Relaxed structures from a DFT study of these cases:
- tris(dimethylamino)silane adsorbed on amorphous Si3N4 with 4.3 NH2 and 4.3 NH per nm²
- the reaction N-H* + SiH(NMe2)3 → N-SiH(NMe2)2* + HNMe2 (SiH(NMe2)3 = tris(dimethylamino)silane) on amorphous Si3N4 with 4.3 NH2 and 4.3 NH per nm²
- the reaction N-H* + SiH(NMe2)3 → N-Si(NMe2)3* + H2 (SiH(NMe2)3 = tris(dimethylamino)silane) on amorphous Si3N4 with 4.3 NH2 and 4.3 NH per nm²

They can include metastable forms and reference structures, such as a clean host or a free molecule. Learned potentials proposed many of the starting structures, and made any amorphous part.

A slab (C6H47N49Si32), relaxed in r2SCAN+rVV10 with the first 39 atoms held:
134
Lattice="10.7284 0 0 0.5929 10.8538 0 0 0 30" pbc="T T F"
H 2.188 4.547 6
H 5.754 2.33 6.18
H 10.494 4.26 6.169
H 3.997 7.335 6.398
H 6.981 8.052 6.418
H 3.483 2.948 6.589
H 6.258 10.457 6.727
H 5.228 4.858 6.786
Si 1.007 4.578 6.898
H 1.956 8.568 7.009
H 10.335 1.802 7.178
N 3.734 6.919 7.282
Si 5.192 1.868 7.478
N 3.711 2.662 7.536
N 8.811 6.255 7.483
H 2.967 10.382 7.474
N 5.474 0.144 7.553
H 8.732 0.884 7.606
H 11.187 8.916 7.608
N 0.959 6.191 7.706
Si 7.428 7.49 7.714
N 8.138 0.096 7.828
Si 4.791 5.75 7.882
Si 2.231 7.385 7.867
N 10.335 8.554 8.019
N 1.193 3.546 8.276
Si 10.277 6.88 8.401
N 3.258 10.443 8.433
Si 10.619 2.415 8.501
N 6.178 6.616 8.522
Si 6.696 0.455 8.708
N 6.376 2.136 8.84
Si 2.89 3.427 8.774
Si 9.291 9.658 8.783
Si 8.696 4.95 8.914
N 7.897 8.588 8.904
N 9.094 3.269 8.985
N 3.942 4.813 9.137
N 2.371 7.853 9.543
Si 2.256 0.798 9.611
N 0.537 1.142 9.562
Si 3.471 9.264 9.64
Si 7.495 3.031 9.847
N 9.789 5.976 9.786
N 7.279 4.75 9.906
N 3.08 2.26 9.993
N 4.974 8.643 9.986
Si 6.622 8.933 10.007
Si 6.405 6.204 10.218
N 7.105 10.534 10.341
N 9.654 10.519 10.303
Si 3.923 5.075 10.825
N 3.395 10.568 10.814
Si 10.532 0.261 10.9
Si 2.002 7.065 11.113
N 6.931 7.644 11.149
N 4.994 6.274 11.224
N 2.306 5.33 11.289
Si 10.038 5.756 11.442
N 7.783 2.458 11.47
Si 8.438 10.293 11.487
Si 3.646 2.438 11.621
N 4.642 3.773 11.606
Si 4.785 7.948 11.625
N 0.961 9.671 11.615
N 10.504 4.115 11.785
N 0.41 7.035 11.755
N 3.081 8.011 12.138
N 4.721 1.248 12.24
N 10.471 1.35 12.272
Si 9.437 2.766 12.269
N 8.971 8.817 12.31
Si 4.324 10.704 12.283
Si 1.425 4.23 12.362
Si 10.643 8.548 12.409
Si 6.436 1.737 12.537
H 5.098 4.008 12.483
N 8.753 6.052 12.535
N 2.204 2.686 12.565
Si 7.885 7.502 12.572
N 5.219 9.289 12.688
Si 2.136 9.343 12.848
H 6.183 9.579 12.831
N 7.272 0.272 12.86
H 8.402 5.274 13.08
Si 1.256 1.385 13.265
N 2.907 10.816 13.339
N 6.243 2.807 13.849
H 8.193 10.845 13.772
N 9.083 3.206 13.92
N 0.855 8.77 13.868
N 1.311 4.818 13.997
N 6.956 7.445 13.998
H 0.905 5.742 14.091
H 7.041 3.316 14.206
H 6.173 8.059 14.162
H 9.834 3.791 14.281
H 5.502 2.655 14.515
H 2.19 4.804 14.502
H 8.981 2.418 14.551
H 0.941 8.088 14.608
N 0.828 1.656 14.91
H 7.421 7.199 14.869
H 0.7 2.62 15.187
H 9.702 10.161 15.274
H 1.469 1.204 15.548
H 10.097 6.357 15.494
H 8.247 9.21 15.645
H 8.205 4.882 15.964
H 6.539 5.436 16.142
C 9.117 9.702 16.083
H 0.991 9.817 16.443
H 0.788 4.903 16.645
C 7.524 5.423 16.626
H 8.766 10.504 16.748
N 8.001 6.78 16.848
Si 9.706 7.058 16.75
N 9.94 8.751 16.812
H 6.134 7.683 17.201
C 11.171 9.365 17.278
H 7.434 4.859 17.565
C 0.791 5.16 17.706
C 7.105 7.545 17.694
H 1.081 8.624 17.759
N 10.702 6.33 17.939
H 7.526 8.527 17.905
H 1.833 5.334 18.011
H 10.954 10.16 18.005
H 0.425 4.29 18.27
H 6.918 7.04 18.653
C 10.615 6.709 19.334
H 9.994 7.599 19.448
H 0.878 6.939 19.748
H 10.181 5.907 19.947

A slab (C6H47N49Si32), relaxed in r2SCAN+rVV10 with the first 39 atoms held:
134
Lattice="10.7284 0 0 0.5929 10.8538 0 0 0 30" pbc="T T F"
H 2.188 4.547 6
H 5.754 2.33 6.18
H 10.494 4.26 6.169
H 3.997 7.335 6.398
H 6.981 8.052 6.418
H 3.483 2.948 6.589
H 6.258 10.457 6.727
H 5.228 4.858 6.786
Si 1.007 4.578 6.898
H 1.956 8.568 7.009
H 10.335 1.802 7.178
N 3.734 6.919 7.282
Si 5.192 1.868 7.478
N 3.711 2.662 7.536
N 8.811 6.255 7.483
H 2.967 10.382 7.474
N 5.474 0.144 7.553
H 8.732 0.884 7.606
H 11.187 8.916 7.608
N 0.959 6.191 7.706
Si 7.428 7.49 7.714
N 8.138 0.096 7.828
Si 4.791 5.75 7.882
Si 2.231 7.385 7.867
N 10.335 8.554 8.019
N 1.193 3.546 8.276
Si 10.277 6.88 8.401
N 3.258 10.443 8.433
Si 10.619 2.415 8.501
N 6.178 6.616 8.522
Si 6.696 0.455 8.708
N 6.376 2.136 8.84
Si 2.89 3.427 8.774
Si 9.291 9.658 8.783
Si 8.696 4.95 8.914
N 7.897 8.588 8.904
N 9.094 3.269 8.985
N 3.942 4.813 9.137
N 2.371 7.853 9.543
Si 2.257 0.798 9.612
N 0.537 1.144 9.566
Si 3.472 9.263 9.64
Si 7.496 3.029 9.846
N 9.788 5.977 9.785
N 7.281 4.749 9.908
N 3.075 2.264 9.998
N 4.976 8.64 9.986
Si 6.624 8.93 10.009
Si 6.406 6.203 10.218
N 7.105 10.532 10.341
N 9.656 10.522 10.304
Si 3.924 5.075 10.827
N 3.401 10.568 10.81
Si 10.535 0.265 10.907
Si 2.002 7.069 11.113
N 6.941 7.639 11.145
N 4.997 6.274 11.23
N 2.313 5.336 11.308
Si 10.042 5.754 11.438
N 7.787 2.447 11.464
Si 8.439 10.291 11.484
Si 3.651 2.444 11.624
N 4.656 3.772 11.598
Si 4.779 7.949 11.625
N 0.961 9.669 11.608
N 10.507 4.11 11.771
N 0.409 7.039 11.752
N 3.078 8.022 12.127
N 4.723 1.247 12.237
N 10.489 1.351 12.287
Si 9.445 2.764 12.267
N 8.968 8.814 12.311
Si 4.327 10.702 12.279
Si 1.42 4.243 12.38
Si 10.642 8.552 12.408
Si 6.441 1.73 12.529
H 5.102 4.005 12.48
N 8.767 6.048 12.546
N 2.22 2.712 12.585
Si 7.892 7.495 12.567
N 5.225 9.285 12.687
Si 2.134 9.349 12.845
H 6.189 9.573 12.83
N 7.278 0.268 12.858
H 8.411 5.253 13.064
Si 1.292 1.407 13.285
N 2.911 10.816 13.33
N 6.248 2.787 13.848
H 8.165 10.817 13.773
N 9.058 3.24 13.899
N 0.845 8.79 13.87
N 1.207 4.847 13.997
H 0.697 5.724 14.028
N 6.966 7.419 14
H 7.017 3.347 14.186
H 6.2 8.029 14.238
H 9.84 3.761 14.287
H 8.846 2.477 14.531
H 5.509 2.629 14.512
H 4.595 5.639 14.469
H 2.036 4.963 14.573
H 0.975 8.121 14.615
H 7.361 6.969 14.81
H 3.461 7.736 14.775
N 1.014 1.775 14.929
H 3.96 4.062 14.978
H 0.728 2.706 15.189
C 4.394 5.006 15.338
H 4.779 9.615 15.354
H 0.65 1.062 15.541
H 5.361 4.769 15.809
H 10.546 7.283 16.23
Si 3.311 7.37 16.203
N 3.485 5.661 16.259
C 5.055 9.531 16.407
H 0.864 5.869 16.452
H 6.152 9.555 16.482
H 0.722 9.523 16.778
C 0.61 6.846 16.86
N 1.78 7.699 16.925
H 4.671 10.424 16.924
N 4.525 8.308 16.974
H 2.648 3.927 17.11
C 3.178 4.84 17.413
C 1.465 9.026 17.418
H 2.361 9.648 17.438
H 4.09 4.529 17.944
H 10.904 6.7 17.858
H 2.547 5.387 18.114
C 4.8 8.158 18.386
H 1.056 8.98 18.436
H 5.881 8.169 18.577
H 4.404 7.209 18.754
H 4.351 8.965 18.986

A slab (C6H47N49Si32), relaxed in r2SCAN+rVV10 with the first 39 atoms held:
134
Lattice="10.7284 0 0 0.5929 10.8538 0 0 0 30" pbc="T T F"
H 2.188 4.547 6
H 5.754 2.33 6.18
H 10.494 4.26 6.169
H 3.997 7.335 6.398
H 6.981 8.052 6.418
H 3.483 2.948 6.589
H 6.258 10.457 6.727
H 5.228 4.858 6.786
Si 1.007 4.578 6.898
H 1.956 8.568 7.009
H 10.335 1.802 7.178
N 3.734 6.919 7.282
Si 5.192 1.868 7.478
N 3.711 2.662 7.536
N 8.811 6.255 7.483
H 2.967 10.382 7.474
N 5.474 0.144 7.553
H 8.732 0.884 7.606
H 11.187 8.916 7.608
N 0.959 6.191 7.706
Si 7.428 7.49 7.714
N 8.138 0.096 7.828
Si 4.791 5.75 7.882
Si 2.231 7.385 7.867
N 10.335 8.554 8.019
N 1.193 3.546 8.276
Si 10.277 6.88 8.401
N 3.258 10.443 8.433
Si 10.619 2.415 8.501
N 6.178 6.616 8.522
Si 6.696 0.455 8.708
N 6.376 2.136 8.84
Si 2.89 3.427 8.774
Si 9.291 9.658 8.783
Si 8.696 4.95 8.914
N 7.897 8.588 8.904
N 9.094 3.269 8.985
N 3.942 4.813 9.137
N 2.371 7.853 9.543
Si 2.26 0.794 9.618
N 0.537 1.134 9.56
Si 3.486 9.261 9.626
Si 7.498 3.029 9.837
N 9.798 5.967 9.785
N 7.273 4.739 9.89
N 3.069 2.264 10.004
N 4.978 8.621 9.991
Si 6.638 8.916 10.037
Si 6.425 6.197 10.214
N 7.1 10.53 10.344
N 9.643 10.515 10.319
Si 3.919 5.094 10.825
N 3.426 10.557 10.808
Si 10.522 0.268 10.899
Si 1.962 7.067 11.099
N 7.04 7.587 11.092
N 5.014 6.281 11.246
N 2.293 5.345 11.271
Si 10.038 5.745 11.443
N 7.794 2.461 11.457
Si 8.421 10.338 11.513
Si 3.646 2.448 11.632
N 4.623 3.793 11.61
Si 4.7 7.941 11.607
N 0.962 9.685 11.62
N 10.533 4.113 11.792
N 11.11 7.055 11.76
N 3.034 7.988 12.146
N 4.743 1.271 12.243
N 10.477 1.359 12.267
Si 9.444 2.784 12.266
Si 4.385 10.705 12.259
Si 1.45 4.256 12.391
Si 10.634 8.574 12.428
N 8.955 8.862 12.384
Si 6.455 1.781 12.537
H 5.081 4.004 12.494
N 8.723 6.016 12.502
Si 7.918 7.501 12.538
N 2.216 2.694 12.603
N 5.265 9.272 12.572
Si 2.146 9.365 12.84
N 7.383 0.391 12.902
Si 1.26 1.384 13.239
H 8.606 5.333 13.241
N 2.954 10.826 13.318
H 5.798 9.118 13.421
H 7.807 10.66 13.71
N 6.227 2.919 13.803
N 9.068 3.253 13.9
N 0.862 8.805 13.882
N 1.414 4.953 13.973
H 1.549 5.952 14.042
N 7.014 7.618 14.017
H 7.038 3.443 14.106
H 6.374 6.859 14.221
H 9.901 3.635 14.346
H 8.721 2.503 14.484
H 5.629 2.649 14.57
H 0.962 8.118 14.615
H 1.926 4.463 14.691
H 7.576 7.795 14.838
N 0.764 1.719 14.857
H 5.69 10.708 14.867
H 10.588 1.334 15.093
H 4.232 8.91 15.207
H 3.659 1.646 15.382
H 8.775 0.5 15.46
H 1.427 1.401 15.551
H 9.114 8.972 15.911
H 7.642 1.657 16.198
H 4.505 7.503 16.25
C 4.296 8.582 16.245
H 4.082 3.132 16.252
Si 6.129 10.68 16.281
C 8.167 0.713 16.352
C 3.935 2.049 16.361
N 7.81 10.497 16.584
H 3.309 8.73 16.708
N 5.141 1.407 16.846
C 8.474 9.223 16.772
H 7.738 8.431 16.916
N 5.331 9.316 16.944
H 3.083 1.908 17.046
H 8.851 0.831 17.204
H 9.125 9.247 17.656
C 5.577 1.925 18.126
H 5.823 2.992 18.05
C 5.447 8.964 18.342
H 6.469 1.395 18.464
H 5.694 7.9 18.467
H 6.239 9.546 18.818
H 4.803 1.821 18.9
H 4.512 9.15 18.889

A slab (C6H47N49Si32), relaxed in r2SCAN+rVV10 with the first 39 atoms held:
134
Lattice="10.7284 0 0 0.5929 10.8538 0 0 0 30" pbc="T T F"
H 2.188 4.547 6
H 5.754 2.33 6.18
H 10.494 4.26 6.169
H 3.997 7.335 6.398
H 6.981 8.052 6.418
H 3.483 2.948 6.589
H 6.258 10.457 6.727
H 5.228 4.858 6.786
Si 1.007 4.578 6.898
H 1.956 8.568 7.009
H 10.335 1.802 7.178
N 3.734 6.919 7.282
Si 5.192 1.868 7.478
N 3.711 2.662 7.536
N 8.811 6.255 7.483
H 2.967 10.382 7.474
N 5.474 0.144 7.553
H 8.732 0.884 7.606
H 11.187 8.916 7.608
N 0.959 6.191 7.706
Si 7.428 7.49 7.714
N 8.138 0.096 7.828
Si 4.791 5.75 7.882
Si 2.231 7.385 7.867
N 10.335 8.554 8.019
N 1.193 3.546 8.276
Si 10.277 6.88 8.401
N 3.258 10.443 8.433
Si 10.619 2.415 8.501
N 6.178 6.616 8.522
Si 6.696 0.455 8.708
N 6.376 2.136 8.84
Si 2.89 3.427 8.774
Si 9.291 9.658 8.783
Si 8.696 4.95 8.914
N 7.897 8.588 8.904
N 9.094 3.269 8.985
N 3.942 4.813 9.137
N 2.371 7.853 9.543
Si 2.26 0.794 9.616
N 0.536 1.135 9.561
Si 3.485 9.261 9.627
Si 7.497 3.029 9.837
N 9.803 5.961 9.787
N 7.274 4.74 9.892
N 3.074 2.26 9.997
N 4.978 8.622 9.99
Si 6.637 8.916 10.037
Si 6.424 6.199 10.214
N 7.1 10.529 10.344
N 9.642 10.515 10.319
Si 3.918 5.098 10.824
N 3.423 10.558 10.808
Si 10.522 0.267 10.898
Si 1.962 7.07 11.102
N 7.04 7.587 11.092
N 5.013 6.284 11.246
N 2.291 5.348 11.268
Si 10.042 5.743 11.449
N 7.792 2.46 11.456
Si 8.42 10.337 11.513
Si 3.653 2.449 11.622
N 4.628 3.794 11.599
Si 4.697 7.943 11.607
N 0.96 9.684 11.619
N 10.535 4.114 11.824
N 11.108 7.057 11.762
N 3.032 7.995 12.141
N 4.743 1.27 12.238
N 10.478 1.356 12.269
Si 9.439 2.777 12.268
Si 4.381 10.707 12.26
Si 1.471 4.262 12.397
Si 10.633 8.576 12.43
N 8.953 8.861 12.386
Si 6.451 1.779 12.538
H 5.075 4.012 12.486
N 8.733 6.023 12.515
Si 7.914 7.502 12.54
N 2.223 2.692 12.584
N 5.261 9.275 12.572
Si 2.144 9.368 12.838
N 7.384 0.391 12.901
Si 1.267 1.396 13.226
H 8.573 5.316 13.224
N 2.946 10.832 13.318
H 5.806 9.126 13.413
H 7.815 10.664 13.713
N 6.203 2.9 13.808
N 9.02 3.208 13.904
N 0.861 8.813 13.884
N 1.608 4.969 13.962
N 6.997 7.616 14.009
H 1.251 5.905 14.09
H 6.973 3.452 14.157
H 6.318 6.886 14.189
H 8.612 2.436 14.42
H 9.866 3.47 14.402
H 5.493 2.707 14.496
H 0.977 8.132 14.621
H 1.384 4.374 14.748
N 0.774 1.811 14.836
H 7.542 7.767 14.847
H 5.721 10.651 14.886
H 10.682 1.301 15.141
H 4.272 8.818 15.174
H 3.711 1.573 15.449
H 8.817 0.418 15.484
H 1.504 1.644 15.518
H 9.162 8.873 15.913
H 7.659 1.555 16.216
H 4.482 7.403 16.218
C 4.317 8.489 16.213
H 4.165 3.038 16.343
Si 6.164 10.573 16.298
C 8.195 0.617 16.37
C 3.99 1.958 16.435
N 7.848 10.389 16.587
H 3.334 8.676 16.669
C 8.521 9.12 16.773
N 5.17 1.274 16.921
H 7.791 8.323 16.918
N 5.377 9.182 16.918
H 3.128 1.829 17.11
H 8.867 0.739 17.231
H 9.171 9.149 17.658
C 5.616 1.758 18.209
H 5.891 2.82 18.154
C 5.473 8.82 18.316
H 5.689 7.749 18.437
H 6.493 1.199 18.539
H 6.278 9.378 18.801
H 4.54 9.029 18.858
H 4.838 1.661 18.981

A slab (C6H47N49Si32), relaxed in r2SCAN+rVV10 with the first 39 atoms held:
134
Lattice="10.7284 0 0 0.5929 10.8538 0 0 0 30" pbc="T T F"
H 2.188 4.547 6
H 5.754 2.33 6.18
H 10.494 4.26 6.169
H 3.997 7.335 6.398
H 6.981 8.052 6.418
H 3.483 2.948 6.589
H 6.258 10.457 6.727
H 5.228 4.858 6.786
Si 1.007 4.578 6.898
H 1.956 8.568 7.009
H 10.335 1.802 7.178
N 3.734 6.919 7.282
Si 5.192 1.868 7.478
N 3.711 2.662 7.536
N 8.811 6.255 7.483
H 2.967 10.382 7.474
N 5.474 0.144 7.553
H 8.732 0.884 7.606
H 11.187 8.916 7.608
N 0.959 6.191 7.706
Si 7.428 7.49 7.714
N 8.138 0.096 7.828
Si 4.791 5.75 7.882
Si 2.231 7.385 7.867
N 10.335 8.554 8.019
N 1.193 3.546 8.276
Si 10.277 6.88 8.401
N 3.258 10.443 8.433
Si 10.619 2.415 8.501
N 6.178 6.616 8.522
Si 6.696 0.455 8.708
N 6.376 2.136 8.84
Si 2.89 3.427 8.774
Si 9.291 9.658 8.783
Si 8.696 4.95 8.914
N 7.897 8.588 8.904
N 9.094 3.269 8.985
N 3.942 4.813 9.137
N 2.371 7.853 9.543
Si 2.257 0.796 9.614
N 0.536 1.135 9.559
Si 3.485 9.261 9.633
Si 7.497 3.03 9.835
N 9.805 5.958 9.787
N 7.272 4.739 9.885
N 3.069 2.262 9.999
N 4.981 8.638 10.024
Si 6.644 8.909 10.042
Si 6.427 6.199 10.217
N 7.097 10.528 10.342
N 9.64 10.52 10.316
Si 3.915 5.101 10.823
N 3.415 10.561 10.81
Si 10.52 0.267 10.895
Si 1.956 7.07 11.106
N 7.053 7.581 11.089
N 5.011 6.285 11.241
N 2.287 5.35 11.27
Si 10.03 5.742 11.45
N 7.791 2.463 11.455
Si 8.416 10.342 11.508
Si 3.648 2.451 11.622
N 4.623 3.797 11.601
Si 4.702 7.937 11.628
N 0.954 9.681 11.614
N 10.531 4.116 11.838
N 11.099 7.058 11.769
N 4.739 1.27 12.229
N 3.029 7.992 12.15
N 10.479 1.356 12.265
Si 9.435 2.776 12.273
Si 4.377 10.707 12.257
Si 1.469 4.264 12.402
Si 10.617 8.581 12.427
N 8.937 8.87 12.382
Si 6.447 1.784 12.531
H 5.071 4.023 12.484
N 8.7 6.001 12.495
N 2.221 2.692 12.59
Si 7.908 7.499 12.556
N 5.279 9.276 12.597
Si 2.136 9.366 12.835
N 7.386 0.403 12.896
Si 1.265 1.392 13.224
H 8.636 5.339 13.261
N 2.945 10.825 13.32
H 5.494 9.093 13.567
H 7.767 10.653 13.677
N 6.203 2.9 13.806
N 9.018 3.187 13.916
N 0.846 8.821 13.881
N 1.616 4.973 13.966
H 1.273 5.915 14.09
N 7.057 7.511 14.051
H 6.967 3.461 14.152
H 8.592 2.415 14.418
H 9.869 3.419 14.42
H 5.464 2.745 14.472
H 6.869 6.629 14.503
H 0.947 8.143 14.623
H 7.158 8.252 14.733
N 0.762 1.792 14.836
H 1.382 4.386 14.755
H 5.002 0.126 14.881
H 10.684 1.255 15.135
H 3.427 8.059 15.068
H 1.497 1.639 15.516
H 3.778 2.111 15.573
H 5.06 7.738 15.644
H 7.409 0.329 15.721
H 8.864 9.635 15.805
C 4.074 8.081 15.957
H 2.148 9.957 16.113
C 8.167 10.297 16.339
Si 5.444 10.486 16.276
C 3.961 2.233 16.645
N 4.147 9.4 16.556
N 6.902 9.638 16.625
H 3.669 7.351 16.671
H 4.541 3.154 16.793
C 2.839 9.881 16.964
H 2.984 2.39 17.131
N 4.653 1.079 17.175
H 7.644 7.737 17.154
H 8.662 10.63 17.263
H 2.331 0.009 17.431
C 7.034 8.549 17.572
H 2.397 9.197 17.7
H 6.054 8.151 17.828
H 7.524 8.877 18.5
C 4.844 1.119 18.608
H 5.408 0.243 18.935
H 5.407 2.013 18.903
H 3.89 1.132 19.158

A slab (C6H47N49Si32), relaxed in r2SCAN+rVV10 with the first 39 atoms held:
134
Lattice="10.7284 0 0 0.5929 10.8538 0 0 0 30" pbc="T T F"
H 2.188 4.547 6
H 5.754 2.33 6.18
H 10.494 4.26 6.169
H 3.997 7.335 6.398
H 6.981 8.052 6.418
H 3.483 2.948 6.589
H 6.258 10.457 6.727
H 5.228 4.858 6.786
Si 1.007 4.578 6.898
H 1.956 8.568 7.009
H 10.335 1.802 7.178
N 3.734 6.919 7.282
Si 5.192 1.868 7.478
N 3.711 2.662 7.536
N 8.811 6.255 7.483
H 2.967 10.382 7.474
N 5.474 0.144 7.553
H 8.732 0.884 7.606
H 11.187 8.916 7.608
N 0.959 6.191 7.706
Si 7.428 7.49 7.714
N 8.138 0.096 7.828
Si 4.791 5.75 7.882
Si 2.231 7.385 7.867
N 10.335 8.554 8.019
N 1.193 3.546 8.276
Si 10.277 6.88 8.401
N 3.258 10.443 8.433
Si 10.619 2.415 8.501
N 6.178 6.616 8.522
Si 6.696 0.455 8.708
N 6.376 2.136 8.84
Si 2.89 3.427 8.774
Si 9.291 9.658 8.783
Si 8.696 4.95 8.914
N 7.897 8.588 8.904
N 9.094 3.269 8.985
N 3.942 4.813 9.137
N 2.371 7.853 9.543
Si 2.257 0.796 9.614
N 0.536 1.135 9.558
Si 3.485 9.261 9.632
Si 7.497 3.03 9.834
N 9.805 5.958 9.787
N 7.272 4.739 9.885
N 3.069 2.262 9.999
N 4.981 8.637 10.023
Si 6.644 8.909 10.043
Si 6.426 6.199 10.217
N 7.098 10.528 10.342
N 9.641 10.52 10.316
Si 3.914 5.102 10.823
N 3.415 10.561 10.81
Si 10.52 0.267 10.894
Si 1.956 7.071 11.106
N 7.053 7.581 11.089
N 5.011 6.285 11.242
N 2.287 5.35 11.27
Si 10.031 5.743 11.449
N 7.792 2.463 11.455
Si 8.417 10.342 11.507
Si 3.648 2.451 11.621
N 4.623 3.797 11.6
Si 4.701 7.938 11.628
N 0.955 9.681 11.614
N 10.531 4.117 11.839
N 11.099 7.058 11.769
N 4.74 1.27 12.228
N 3.029 7.992 12.151
N 10.479 1.356 12.264
Si 9.435 2.776 12.273
Si 4.377 10.707 12.256
Si 1.469 4.264 12.402
Si 10.618 8.581 12.427
N 8.938 8.87 12.381
Si 6.447 1.783 12.531
H 5.073 4.025 12.482
N 8.7 6.001 12.495
N 2.221 2.692 12.591
Si 7.911 7.499 12.555
N 5.278 9.276 12.596
Si 2.136 9.366 12.836
N 7.386 0.403 12.895
Si 1.265 1.391 13.223
H 8.639 5.342 13.263
N 2.944 10.825 13.32
H 5.507 9.097 13.564
H 7.773 10.655 13.679
N 6.204 2.895 13.808
N 9.015 3.188 13.915
N 0.846 8.822 13.881
N 1.618 4.971 13.967
H 1.282 5.915 14.093
N 7.064 7.52 14.054
H 6.959 3.467 14.156
H 8.585 2.416 14.415
H 5.437 2.772 14.447
H 9.865 3.417 14.422
H 6.851 6.641 14.501
H 0.946 8.144 14.623
H 7.186 8.256 14.737
N 0.757 1.788 14.834
H 1.388 4.385 14.758
H 4.998 0.139 14.855
H 10.671 1.257 15.123
H 3.39 8.094 15.11
H 1.485 1.624 15.52
H 3.741 2.126 15.512
H 5.053 7.806 15.614
H 7.41 0.366 15.696
H 8.857 9.669 15.803
C 4.075 8.13 15.969
H 2.123 9.964 16.187
C 8.167 10.344 16.329
Si 5.443 10.535 16.261
C 3.933 2.276 16.579
N 4.147 9.453 16.558
N 6.901 9.697 16.632
H 4.497 3.211 16.697
H 3.717 7.396 16.703
C 2.85 9.919 17.01
N 4.652 1.149 17.128
H 2.959 2.428 17.071
H 7.637 7.801 17.19
H 8.667 10.69 17.244
H 2.342 0.059 17.453
C 7.028 8.621 17.594
H 2.451 9.243 17.778
H 6.045 8.229 17.852
H 7.516 8.961 18.519
C 4.866 1.227 18.556
H 5.412 2.142 18.819
H 5.457 0.373 18.893
H 3.922 1.231 19.123

A slab (H28N46Si31), relaxed in r2SCAN+rVV10 with the first 39 atoms held:
105
Lattice="10.7284 0 0 0.5929 10.8538 0 0 0 30" pbc="T T F"
H 2.188 4.547 6
H 5.754 2.33 6.18
H 10.494 4.26 6.169
H 3.997 7.335 6.398
H 6.981 8.052 6.418
H 3.483 2.948 6.589
H 6.258 10.457 6.727
H 5.228 4.858 6.786
Si 1.007 4.578 6.898
H 1.956 8.568 7.009
H 10.335 1.802 7.178
N 3.734 6.919 7.282
Si 5.192 1.868 7.478
N 3.711 2.662 7.536
N 8.811 6.255 7.483
H 2.967 10.382 7.474
N 5.474 0.144 7.553
H 8.732 0.884 7.606
H 11.187 8.916 7.608
N 0.959 6.191 7.706
Si 7.428 7.49 7.714
N 8.138 0.096 7.828
Si 4.791 5.75 7.882
Si 2.231 7.385 7.867
N 10.335 8.554 8.019
N 1.193 3.546 8.276
Si 10.277 6.88 8.401
N 3.258 10.443 8.433
Si 10.619 2.415 8.501
N 6.178 6.616 8.522
Si 6.696 0.455 8.708
N 6.376 2.136 8.84
Si 2.89 3.427 8.774
Si 9.291 9.658 8.783
Si 8.696 4.95 8.914
N 7.897 8.588 8.904
N 9.094 3.269 8.985
N 3.942 4.813 9.137
N 2.371 7.853 9.543
Si 2.263 0.796 9.616
N 0.541 1.135 9.556
Si 3.484 9.262 9.63
Si 7.498 3.028 9.839
N 9.795 5.969 9.782
N 7.276 4.741 9.897
N 3.08 2.261 9.997
N 4.979 8.627 9.998
Si 6.638 8.919 10.039
Si 6.423 6.199 10.214
N 7.104 10.532 10.345
N 9.65 10.519 10.315
Si 3.923 5.09 10.826
N 3.425 10.561 10.811
Si 10.533 0.266 10.899
Si 1.965 7.063 11.103
N 7.03 7.591 11.101
N 5.012 6.281 11.247
N 2.299 5.337 11.285
Si 10.029 5.747 11.438
N 7.793 2.456 11.457
Si 8.429 10.336 11.509
Si 3.654 2.448 11.624
N 4.64 3.788 11.6
Si 4.704 7.944 11.613
N 0.965 9.676 11.613
N 10.508 4.113 11.788
N 11.108 7.048 11.754
N 3.036 7.986 12.143
N 4.74 1.269 12.25
N 10.5 1.358 12.263
Si 9.445 2.758 12.271
Si 4.375 10.705 12.269
Si 1.426 4.235 12.366
Si 10.638 8.57 12.422
N 8.961 8.859 12.371
Si 6.457 1.771 12.544
H 5.112 4.003 12.474
N 8.737 6.033 12.523
Si 7.916 7.513 12.543
N 2.218 2.701 12.576
N 5.259 9.277 12.587
Si 2.142 9.357 12.842
N 7.389 0.384 12.896
H 8.505 5.301 13.182
Si 1.279 1.388 13.265
N 2.941 10.817 13.327
H 5.775 9.124 13.447
H 7.904 10.686 13.738
N 6.227 2.891 13.822
N 9.085 3.185 13.921
N 0.862 8.789 13.873
N 1.293 4.84 13.997
N 7.029 7.635 14.034
H 0.923 5.782 14.058
H 7.058 3.317 14.216
H 6.383 6.882 14.239
H 9.85 3.74 14.298
H 8.97 2.379 14.526
H 5.512 2.683 14.503
H 2.156 4.803 14.526
H 0.968 8.12 14.62
H 7.619 7.776 14.843
N 0.856 1.655 14.907
H 0.748 2.613 15.21
H 1.442 1.148 15.553
